Relaxed structures: amorphous C65B30N5 at 2.849 g/cm³

A learned potential made each cell by melting and quenching, and DFT then relaxed it at 0 K.

A cell of the glass, at a fixed density (B29C63N5), relaxed in r2SCAN+rVV10:
97
Lattice="8.7267 0 0 0 8.7267 0 0 0 8.7267" pbc="T T T"
B 1.712 3.362 0.039
C 8.546 4.958 0.052
C 3.898 5.593 0.42
C 5.572 8.713 0.417
C 3.001 0.887 0.471
C 3.233 3.299 0.451
C 2.3 5.609 0.61
B 1.721 7.118 0.552
C 8.134 8.565 0.89
C 7.98 4.231 1.081
C 2.903 8.166 1.153
C 3.437 2.047 1.276
C 6.501 4.325 1.333
C 3.22 4.577 1.273
C 1.203 2.944 1.422
C 4.7 6.304 1.392
C 5.884 0.963 1.539
B 6.68 8.15 1.509
B 7.445 1.21 1.568
C 0.499 7.72 1.575
C 5.993 5.76 1.658
C 8.707 3.267 1.938
B 4.054 7.55 2.079
B 4.651 2.11 2.166
C 6.93 6.78 2.213
B 1.626 8.584 2.17
B 2.217 2.242 2.439
B 8.507 6.568 2.355
C 8.026 2.102 2.638
B 6.095 3.592 2.601
C 3.509 4.414 2.718
B 5.415 0.723 3.063
C 4.716 3.558 3.084
C 1.646 0.978 3.215
C 2.433 3.602 3.383
B 0.921 3.997 3.379
C 4.587 8.186 3.433
C 6.972 2.666 3.473
C 0.137 5.509 3.466
B 6.425 6.012 3.53
B 3.638 5.654 3.694
B 0.246 1.486 3.785
C 6.188 1.562 4.191
C 7.584 5.152 4.243
C 5.018 5.943 4.325
C 5.432 7.289 4.34
B 2.383 0.702 4.505
C 0.361 3.047 4.55
C 7.634 3.538 4.555
B 1.036 5.746 4.634
C 3.665 8.633 4.564
B 3.15 3.197 4.7
C 4.668 3.494 4.676
C 2.514 6.11 4.746
C 8.265 0.415 4.824
C 6.883 0.44 4.865
B 2.601 7.632 4.972
C 5.583 2.438 5.319
C 5.071 4.922 5.401
C 5.939 8.147 5.453
N 1.681 8.608 5.67
C 1.1 2.831 5.807
C 6.866 3.186 5.799
C 0.284 8.474 5.787
B 4.508 0.183 5.898
N 0.495 5.471 5.921
C 7.753 5.621 5.882
C 2.524 2.732 5.969
C 2.746 5.674 6.164
B 6.457 4.621 6.276
C 4.939 1.595 6.484
C 4.119 5.501 6.505
C 7.505 6.746 6.849
C 6.193 7.496 6.797
C 0.299 2.458 6.899
C 7.666 2.614 6.861
B 4.67 6.928 6.944
B 3.773 2.547 6.987
C 1.466 5.719 7.008
C 8.639 7.757 7.109
B 2.249 8.392 7.162
N 3.806 8.079 7.263
C 6.032 1.276 7.441
C 1.281 7.226 7.673
N 6.142 4.812 7.756
C 6.451 8.67 7.771
B 4.567 4.918 7.897
B 7.417 5.575 7.911
C 2.027 0.969 8.105
C 0.963 1.973 8.149
C 6.913 2.254 8.101
N 4.29 3.39 8.146
C 7.922 8.649 8.106
C 1.319 4.869 8.35
B 6.02 3.572 8.632
B 8.27 1.312 8.675
B 4.091 8.523 8.71

A cell of the glass, at a fixed density (B31C67N5), relaxed in r2SCAN+rVV10:
103
Lattice="8.9009 0 0 0 8.9009 0 0 0 8.9009" pbc="T T T"
B 1.812 3.05 0.266
C 0.95 4.494 0.304
C 5.425 6.996 0.301
C 4.41 8.125 0.386
C 2.29 0.394 0.458
C 2.982 7.777 0.539
C 0.217 7.22 0.632
B 2.663 5.229 0.695
B 1.262 6.098 0.677
C 4.096 4.559 0.805
C 6.727 7.705 0.768
C 7.762 6.586 0.917
B 8.053 2.756 1.122
B 7.566 5.15 1.278
C 5.071 5.674 1.339
C 8.79 4.111 1.366
B 4.754 0.204 1.595
N 2.419 2.715 1.691
C 2.348 1.191 1.801
B 3.717 3.433 1.863
C 6.246 4.859 2.017
N 2.129 5.91 1.993
C 6.221 8.587 1.984
B 3.008 7.138 2.087
C 0.262 7.85 2.058
C 7.143 2.272 2.227
B 8.667 0.381 2.311
B 5.959 3.311 2.399
B 8.149 6.871 2.416
C 0.957 1.272 2.471
N 4.492 6.453 2.476
C 3.529 0.612 2.567
C 7.137 0.753 2.642
C 0.477 4.129 2.779
B 5.37 7.63 2.91
B 1.344 2.69 2.989
C 4.6 2.907 3.122
B 1.465 5.243 3.079
C 2.734 8.3 3.157
B 1.161 8.465 3.23
C 7.48 2.949 3.532
B 6.594 5.465 3.506
C 4.186 1.486 3.64
N 7.616 6.459 3.615
C 3.89 4.02 3.706
C 8.419 3.944 3.841
B 4.251 5.536 3.794
C 6.735 0.867 4.135
B 3.43 7.642 4.3
C 4.963 7.977 4.377
C 5.304 0.591 4.474
C 6.915 2.246 4.55
C 1.899 2.33 4.526
C 1.793 5.453 4.533
C 0.339 8.312 4.572
C 3.169 1.664 4.694
B 2.722 3.835 4.734
C 5.636 5.418 4.722
B 8.123 7.3 4.703
C 3.023 6.255 4.849
B 7.75 0.039 5.073
C 8.526 4.471 5.166
C 5.558 6.893 5.374
C 0.78 5.194 5.525
C 0.231 0.448 5.687
C 0.962 1.76 5.663
B 6.326 2.825 5.79
C 5.832 4.341 5.849
C 5.071 1.063 5.877
C 3.692 1.289 5.916
B 6.926 7.48 5.89
C 3.27 4.098 6.191
B 7.398 4.434 6.208
B 3.498 5.662 6.279
B 3.041 7.261 6.36
C 4.675 6.72 6.615
N 2.246 8.398 6.74
B 6.138 1.499 6.865
C 1.248 2.295 6.897
B 4.665 4.296 6.882
C 1.03 5.483 6.918
B 0.793 8.494 6.921
B 2.93 0.737 7.053
B 2.543 3.11 7.058
C 2.227 6.16 7.319
C 6.736 7.655 7.329
C 7.875 4.402 7.638
C 5.566 6.981 7.728
C 0.278 4.784 7.903
C 7.08 1.004 8.228
C 0.664 1.982 8.335
C 3.22 2.74 8.343
C 7.186 3.307 8.287
C 4.508 3.693 8.438
C 0.064 8.308 8.45
C 7.405 8.454 8.407
C 3.293 1.197 8.482
C 8.038 2.133 8.541
C 5.792 2.912 8.493
C 5.756 1.47 8.584
C 2.476 6.537 8.668
C 0.898 0.583 8.835
C 4.611 0.656 8.875

A cell of the glass, at a fixed density (B29C63N5), relaxed in r2SCAN+rVV10:
97
Lattice="8.7267 0 0 0 8.7267 0 0 0 8.7267" pbc="T T T"
C 3.235 2.814 0.064
C 3.35 1.25 0.164
B 7.158 7.803 0.343
B 7.462 4.625 0.372
C 4.831 0.992 0.48
B 0.635 1.748 0.655
C 4.429 3.403 0.745
C 8.481 7.039 0.739
C 6.388 5.62 0.935
C 5.404 2.294 0.964
B 2.616 5.271 1.093
C 4.41 7.002 1.167
C 2.07 8.07 1.177
C 2.483 0.75 1.287
C 6.738 2.251 1.268
C 7.683 3.376 1.285
C 2.974 6.784 1.538
N 0.078 0.738 1.639
C 7.796 6.041 1.64
B 4.942 8.474 1.552
B 7.374 0.906 1.68
B 0.673 3.139 1.72
C 4.025 4.546 1.659
B 0.556 7.986 1.702
C 5.116 5.665 1.771
C 1.392 4.542 1.972
C 6.557 8.363 1.993
B 1.354 1.49 2.207
C 0.026 5.152 2.478
C 8.104 3.709 2.663
B 7.317 7.196 2.822
C 2.821 6.885 2.94
C 4.229 0.192 2.957
C 3.606 4.106 3.065
B 5.759 0.109 3.234
B 5.457 5.657 3.296
C 0.14 7.565 3.256
C 2.137 4.444 3.366
C 0.505 6.16 3.64
C 1.782 1.163 3.727
C 3.603 7.802 3.664
B 3.329 1.165 3.769
C 7.462 2.913 3.778
B 4.65 3.123 3.79
C 2.033 5.986 3.774
N 6.492 6.388 3.798
C 6.125 2.736 4.044
C 4.415 4.794 4.088
B 0.928 8.586 4.24
C 8.29 2.003 4.56
C 6.335 0.295 4.69
N 4.089 1.94 4.736
B 1.136 2.104 4.743
B 1.579 4.007 4.827
C 8.536 5.633 4.844
C 7.761 0.76 4.902
C 3.618 7.443 4.988
B 5.576 1.625 5.11
B 7.044 6.081 5.123
C 2.658 6.239 5.13
C 3.842 5.374 5.229
N 0.439 4.696 5.48
C 6.08 7.924 5.624
B 3.574 2.757 5.805
C 2.036 2.911 5.816
C 1.182 8.246 5.841
B 8.381 8.408 5.822
C 4.693 7.46 6.045
C 6.066 5.353 6.189
B 1.757 6.847 6.244
C 7.268 7.423 6.233
C 4.693 5.887 6.31
C 6.077 3.979 6.385
C 7.303 3.378 6.623
C 4.891 3.115 6.746
C 5.641 1.765 6.817
B 8.643 4.091 6.828
B 1.689 0.51 7.01
C 7.035 2.116 6.986
B 1.216 3.006 7.235
B 7.051 6.202 7.258
C 4.459 8.149 7.457
C 7.881 1.166 7.595
C 3.071 0.207 7.728
C 1.782 6.395 7.701
C 5.494 0.577 7.821
C 0.656 1.457 7.823
C 4.152 5.522 7.758
N 8.177 5.2 7.852
B 4.588 3.986 8.018
C 6.975 0.254 8.126
C 2.34 3.66 8.112
C 2.664 5.19 8.181
B 0.369 6.257 8.323
C 4.722 6.843 8.427
B 2.245 7.738 8.407
C 6.196 6.588 8.551

A cell of the glass, at a fixed density (B31C67N5), relaxed in r2SCAN+rVV10:
103
Lattice="8.9009 0 0 0 8.9009 0 0 0 8.9009" pbc="T T T"
C 4.501 6.947 0.2
B 1.167 3.898 0.289
B 3.223 2.197 0.417
B 6.465 4.774 0.403
C 8.367 0.374 0.6
C 7.246 8.234 0.662
B 3.845 8.326 0.697
C 1.829 1.637 0.816
C 8.111 1.858 0.787
C 0.782 6.48 0.9
B 4.451 4.241 0.952
C 0.648 2.561 1.09
B 5.848 3.187 1.116
B 7.928 6.791 1.127
C 1.752 0.296 1.289
C 1.277 5.184 1.254
N 7.279 5.52 1.332
C 4.267 2.69 1.475
C 4.959 6.508 1.573
C 0.39 8.867 1.727
C 6.279 8.583 1.769
C 7.105 2.075 1.879
C 2.846 8.44 1.929
C 0.515 7.411 2.019
C 4.64 5.255 2.074
C 5.453 7.622 2.315
B 7.595 4.714 2.443
C 6.296 0.949 2.466
C 6.902 3.325 2.532
C 1.901 5.065 2.484
B 0.894 2.732 2.619
B 4.721 1.56 2.693
B 3.553 3.092 2.803
C 1.805 7.526 2.892
C 3.708 0.265 3.022
C 2.062 3.698 3.129
B 0.118 0.525 3.155
B 8.297 7.058 3.285
B 4.628 4.507 3.449
C 2.278 6.223 3.401
N 0.162 1.914 3.52
C 4.629 7.917 3.517
C 8.153 5.554 3.577
B 3.807 6.55 3.701
C 4.669 2.836 3.896
B 6.286 3.169 4.042
N 8.123 8.426 3.988
C 1.607 8.557 3.968
B 6.736 0.418 4.111
C 2.688 0.498 4.052
B 1.43 4.212 4.483
C 4.371 5.439 4.618
C 5.533 8.324 4.678
C 7.044 1.859 4.863
C 8.61 2.226 4.861
C 6.6 4.555 4.874
C 1.814 5.682 4.907
B 0.426 8.691 4.932
C 8.051 4.876 4.951
C 5.716 5.621 5.03
C 2.85 1.366 5.147
B 3.898 2.53 5.169
C 0.165 3.68 5.231
B 3.228 5.697 5.591
C 5.975 6.969 5.583
C 0.291 1.138 5.829
C 8.339 6.045 5.787
C 0.821 6.414 5.762
B 4.755 8.823 6.018
C 7.333 6.977 6.111
C 6.486 1.826 6.206
C 3.179 0.214 6.254
B 1.942 1.633 6.399
C 3.632 3.4 6.367
C 1.149 7.498 6.572
C 5.518 1.014 6.73
B 0.89 3.71 6.65
C 4.932 7.264 6.732
C 2.553 7.867 6.729
C 3.508 6.668 6.761
C 2.302 3.132 7.006
B 6.048 4.112 7.128
C 0.075 1.352 7.194
C 6.877 2.816 7.164
C 4.506 4.029 7.2
C 7.618 7.788 7.189
C 0.12 7.883 7.557
B 2.884 0.268 7.815
B 8.254 2.67 7.772
N 0.143 3.993 7.914
B 8.215 5.232 7.889
N 6.725 5.085 7.958
C 5.457 7.348 8.047
C 5.361 1.154 8.146
C 0.306 0.275 8.22
B 3.664 5.984 8.186
C 6.682 7.963 8.223
B 0.161 6.573 8.443
C 2.598 3.466 8.469
C 3.767 4.459 8.452
C 1.662 0.488 8.707
B 6.432 2.244 8.67
C 4.121 0.725 8.752

A cell of the glass, at a fixed density (B31C67N5), relaxed in r2SCAN+rVV10:
103
Lattice="8.9009 0 0 0 8.9009 0 0 0 8.9009" pbc="T T T"
C 8.39 5.35 0.042
C 3.886 2.21 0.118
C 7.817 2.186 0.446
C 4.987 2.906 0.361
B 0.462 4.205 0.388
C 7.412 0.862 0.454
C 5.506 5.133 0.486
C 3.261 8.816 0.509
C 4.399 6.026 0.769
C 8.307 6.304 1
C 7.388 7.41 0.99
C 3.279 1.316 1.099
C 1.737 1.615 1.207
C 1.837 6.664 1.244
C 2.205 8.159 1.331
B 7.909 8.766 1.468
B 5.836 2.412 1.556
B 3.099 5.613 1.574
C 1.277 0.295 1.656
N 0.409 3.836 1.83
B 6.359 4.907 1.798
B 7.981 2.737 1.946
C 0.483 6.416 2.015
B 4.905 6.867 2.037
C 6.411 7.381 2.202
B 1.152 2.667 2.266
C 6.666 3.516 2.346
C 0.096 0.177 2.511
C 5.415 1.15 2.455
C 3.85 1.198 2.459
B 0.384 5.027 2.698
C 3.086 4.738 2.752
C 6.192 6.018 2.82
B 5.721 8.56 2.863
B 3.063 8.679 2.854
C 3.915 7.371 3.136
B 0.135 7.597 3.058
C 8.485 1.517 3.199
C 3.484 2.243 3.588
C 3.249 3.722 3.621
B 3.211 6.095 3.624
B 6.07 3.257 3.712
C 5.845 1.702 3.836
C 0.793 2.32 3.799
B 2.134 1.622 4.071
N 2.489 0.213 4.243
C 0.221 4.967 4.245
C 4.852 8.056 4.171
C 7.339 1.15 4.283
C 6.145 5.721 4.401
B 7.695 5.952 4.423
C 8.238 7.409 4.394
C 4.533 1.64 4.591
C 1.236 5.954 4.631
C 0.836 7.276 4.58
C 4.003 0.223 4.826
C 0.559 3.543 4.806
C 5.676 4.27 4.841
C 7.522 8.64 4.886
C 2.654 5.696 5.015
C 3.014 4.192 5.061
B 5.439 6.935 5.113
C 1.627 8.338 5.147
B 7.382 1.967 5.635
C 1.814 3.53 5.739
B 8.338 3.321 5.826
B 6.662 3.506 5.802
C 4.338 3.884 5.751
C 4.519 2.35 5.912
N 6.99 8.562 6.079
B 1.94 2.082 6.244
C 3.64 0.029 6.257
C 2.485 7.971 6.299
C 2.747 6.432 6.378
C 5.883 2.134 6.537
C 3.381 1.587 6.598
C 5.207 6.976 6.663
B 1.105 8.693 6.704
C 8.414 1.938 6.895
B 6.027 0.556 6.997
C 7.642 4.156 6.965
C 0.832 1.35 7.102
B 4.449 4.618 7.134
C 4.03 6.123 7.127
C 4.735 8.449 7.147
B 1.592 4.246 7.178
N 0.123 7.745 7.248
C 1.683 5.776 7.299
B 0.223 6.342 7.257
B 7.649 8.059 7.28
B 6.367 3.284 7.56
C 7.747 5.504 7.577
B 6.456 6.528 7.624
C 3.052 1.93 7.946
C 7.773 2.652 7.978
C 6.729 0.164 8.347
B 1.548 1.99 8.423
N 1.268 3.519 8.368
C 5.296 4.088 8.353
C 3.7 6.69 8.48
C 3.98 8.153 8.454
C 6.725 7.65 8.613
B 2.165 6.371 8.655
